Relaxed point defects in Sr4PtTi3O12 (P4/mnc)

Each is one defect in a periodic cell, named by the atoms that it adds and removes. Nearby atoms may have rearranged, and its site needn't be the most stable one. Unless it was free, the lattice is the bulk crystal's, which may come from another functional.

Na in place of one Sr atom (NaO48Pt4Sr15Ti12, charge +1), loosely relaxed in r2SCAN:
80
Lattice="-7.8123 -7.8123 0 7.8123 -7.8123 0 0 -7.8123 7.8585" pbc="T T T"
O 2.019 -11.809 0.015
O 5.816 -7.995 0.041
Ti -3.899 -7.886 0.013
Ti -3.867 -4.108 0.016
O 1.934 -4.09 0.016
O -4.094 -9.765 0.072
O -1.982 -8.044 0.108
O 3.633 -9.132 1.174
Sr -1.907 -13.667 1.937
O 4.005 -11.906 1.92
O -3.858 -11.816 1.908
O -0.049 -11.731 1.939
O 3.777 -7.831 1.914
Sr 1.913 -5.871 1.941
O -0.057 -3.908 1.944
O 0.086 -15.632 1.975
Sr 1.924 -13.653 1.981
Sr -5.878 -9.783 1.97
Sr -1.896 -9.81 1.966
Sr 5.926 -9.79 1.991
O 0.086 -7.804 1.978
O -3.982 -7.71 1.952
Sr -1.906 -5.912 1.99
Na 1.689 -9.858 2.089
O -1.96 -15.513 3.817
O -3.784 -9.757 3.784
O -0.091 -17.586 3.938
Ti -0.005 -15.625 3.903
O -4.037 -13.746 3.893
O 0.105 -13.675 3.9
O -1.918 -11.857 3.936
Pt -3.903 -11.74 3.904
Ti 0.025 -11.71 3.887
Pt 3.913 -11.734 3.917
O -5.888 -11.609 3.857
O 1.925 -11.623 3.888
O -0.122 -9.776 3.926
O 4.09 -9.755 3.894
Ti -3.896 -7.835 3.874
Ti 0.047 -7.839 3.89
O -1.963 -7.714 3.862
O 0.117 -5.869 3.901
Ti 0.004 -3.922 3.907
Ti -3.909 -15.701 4.028
O 1.955 -15.743 3.983
O 5.897 -11.863 3.976
O 1.966 -7.935 4.048
O 3.781 -13.727 4.074
Sr 1.888 -17.582 5.816
O -0.117 -15.61 5.845
Sr -5.885 -13.662 5.848
Sr -1.915 -13.682 5.802
Sr 5.94 -13.663 5.847
Sr 1.891 -13.61 5.823
Sr -1.889 -9.78 5.802
O -0.074 -7.803 5.843
O 0.062 -19.548 5.878
Sr -1.908 -17.608 5.88
O 3.964 -15.901 5.91
O -3.794 -15.693 5.9
O 0.017 -11.725 5.88
O -3.961 -11.576 5.928
O 3.845 -11.61 5.912
Sr 1.934 -9.782 5.872
Ti 3.891 -15.497 7.705
O 1.974 -15.342 7.654
O -3.671 -13.696 7.729
O 4.102 -13.659 7.74
O -0.129 -21.441 7.844
Ti -3.883 -19.515 7.839
O -1.953 -19.362 7.8
O 0.182 -17.597 7.801
Pt 0 -15.616 7.838
O -5.809 -15.429 7.76
O -0.259 -13.628 7.849
Ti 0.004 -11.706 7.837
O -2.021 -11.402 7.803
O 0.206 -9.79 7.836
Pt 0.008 -7.807 7.835
Ti 0.054 -19.488 7.856

Na in place of one Sr atom (NaO96Pt8Sr31Ti24, charge -1), loosely relaxed in r2SCAN:
160
Lattice="7.8123 7.8123 -7.8585 7.8123 -7.8123 -7.8585 -7.8123 7.8123 -7.8585" pbc="T T T"
O 7.625 5.857 -19.65
O 5.858 7.997 -19.651
Pt 3.904 3.908 -19.637
O 9.738 4.132 -19.649
O 4.119 5.888 -19.645
Ti 3.905 7.812 -19.639
O 7.817 3.909 -17.682
O 11.711 3.905 -17.657
Sr 1.957 5.865 -17.66
Sr 5.857 5.852 -17.676
O 3.908 7.811 -17.682
O 7.811 7.806 -17.71
Sr 5.856 9.759 -17.684
O 3.907 3.908 -17.646
Ti 3.905 0.007 -15.716
O 1.98 0.224 -15.714
O 9.792 0.223 -15.717
O 4.097 1.946 -15.719
O 7.599 1.981 -15.716
O 11.904 1.951 -15.713
O 1.954 3.694 -15.734
O 9.764 3.721 -15.713
Ti 0.021 3.934 -15.69
Ti 3.883 3.925 -15.688
Ti 7.804 3.907 -15.716
O 5.862 4.093 -15.72
O 0.2 5.825 -15.704
O 8.026 5.83 -15.714
O 3.729 5.861 -15.717
O 5.829 7.589 -15.719
Pt 0.008 7.806 -15.705
Ti 3.883 7.792 -15.695
Pt 7.807 7.812 -15.719
O 1.981 8.057 -15.743
O 4.092 9.766 -15.721
O 1.95 11.53 -15.716
Ti 0.001 11.717 -15.716
Ti 3.905 11.711 -15.718
O 0.212 13.642 -15.714
Sr 1.957 -1.947 -13.753
O 11.713 -0.004 -13.752
Sr 5.853 1.947 -13.754
Sr -1.95 1.955 -13.75
Sr 1.945 1.982 -13.752
Sr 9.762 1.958 -13.754
O -0.04 3.866 -13.752
O 3.945 3.871 -13.782
Sr -1.926 5.851 -13.751
Sr 5.839 5.854 -13.752
O 3.932 7.84 -13.752
Sr 1.949 9.747 -13.754
Sr 5.849 9.756 -13.752
O -0.006 11.714 -13.754
Sr -1.949 13.667 -13.75
Sr 9.769 -1.947 -13.75
O 0.002 0.004 -13.726
O 3.908 0 -13.749
O 7.816 -0.001 -13.721
O 7.806 3.902 -13.748
Na 1.962 5.882 -13.743
O -0.03 7.85 -13.719
Ti 7.812 -3.905 -11.777
O 9.738 -3.682 -11.784
O 7.619 -1.953 -11.791
O 4.121 -1.923 -11.786
O 1.956 -0.19 -11.784
O 9.763 -0.187 -11.782
Ti 0 0.008 -11.789
Ti 3.905 0.001 -11.787
Ti 7.812 -0.002 -11.784
O 5.86 0.191 -11.786
O 3.69 1.928 -11.786
O 11.505 1.925 -11.789
O 0.19 1.951 -11.781
O 7.999 1.954 -11.782
O -1.923 3.678 -11.777
O 5.881 3.686 -11.778
Ti 0.027 3.931 -11.805
Pt 3.898 3.914 -11.796
Ti 7.81 3.908 -11.787
O 1.92 4.111 -11.799
O 9.737 4.13 -11.792
O -3.69 5.889 -11.791
O -0.213 5.858 -11.771
O 4.138 5.891 -11.766
O 7.621 5.856 -11.789
O 1.952 7.639 -11.779
Ti -3.9 7.812 -11.787
Ti 0.018 7.795 -11.812
Ti 3.886 7.791 -11.807
Ti 7.804 7.812 -11.789
O -1.958 8.004 -11.784
O 5.86 8 -11.783
O 3.687 9.734 -11.786
O 0.189 9.771 -11.784
O -1.928 11.497 -11.785
Ti 0 11.714 -11.787
Pt 3.905 11.715 -11.792
O -0.001 7.813 -9.853
Sr 9.758 -5.851 -9.818
O 7.812 -3.896 -9.824
Sr 5.864 -1.963 -9.821
Sr 1.956 -1.949 -9.824
O 3.91 0.003 -9.821
O 7.813 -0.016 -9.843
Sr 5.854 1.948 -9.823
Sr 1.943 1.959 -9.821
Sr 9.765 1.961 -9.824
O -3.911 3.91 -9.798
O 0.01 3.906 -9.822
O 3.888 3.911 -9.799
O 7.815 3.908 -9.823
Sr -5.854 5.866 -9.823
Sr -1.947 5.853 -9.824
Sr 1.959 5.866 -9.844
Sr 5.865 5.859 -9.82
O -3.911 7.807 -9.822
O 3.907 7.814 -9.82
Sr -1.959 9.761 -9.822
Sr 1.946 9.764 -9.826
Sr 5.855 9.763 -9.821
Pt 7.815 -7.806 -7.86
O 7.595 -5.825 -7.867
Ti 3.912 -3.906 -7.86
O 5.855 -3.718 -7.867
O 3.716 -1.949 -7.861
O 5.836 -0.228 -7.852
Ti 3.907 0 -7.858
O 1.98 0.221 -7.858
O -0.213 1.982 -7.858
O 4.098 1.952 -7.86
O 7.597 1.978 -7.865
O 1.954 3.714 -7.852
Ti 0.001 3.907 -7.863
Ti 3.904 3.907 -7.858
O -1.952 4.095 -7.859
O 5.858 4.092 -7.863
O 0.217 5.83 -7.861
O -4.097 5.86 -7.856
O 3.717 5.859 -7.86
O -1.98 7.586 -7.856
O 5.833 7.592 -7.854
Pt 0.001 7.811 -7.859
Ti 3.905 7.812 -7.864
O 3.911 -3.904 -5.924
Sr 1.957 -1.947 -5.892
O -0.002 0.002 -5.867
O 3.905 0.002 -5.897
Sr 5.853 1.948 -5.889
Sr 1.947 1.958 -5.892
O -3.904 3.906 -5.923
O 0.001 3.908 -5.892
O 3.905 3.91 -5.92
Sr -1.949 5.851 -5.894
Pt 3.911 -3.903 -3.933
O 1.952 -0.189 -3.931
O 3.689 1.925 -3.928
O 0.189 1.955 -3.928
O -1.928 3.683 -3.93
O 0.002 -0.004 -1.993
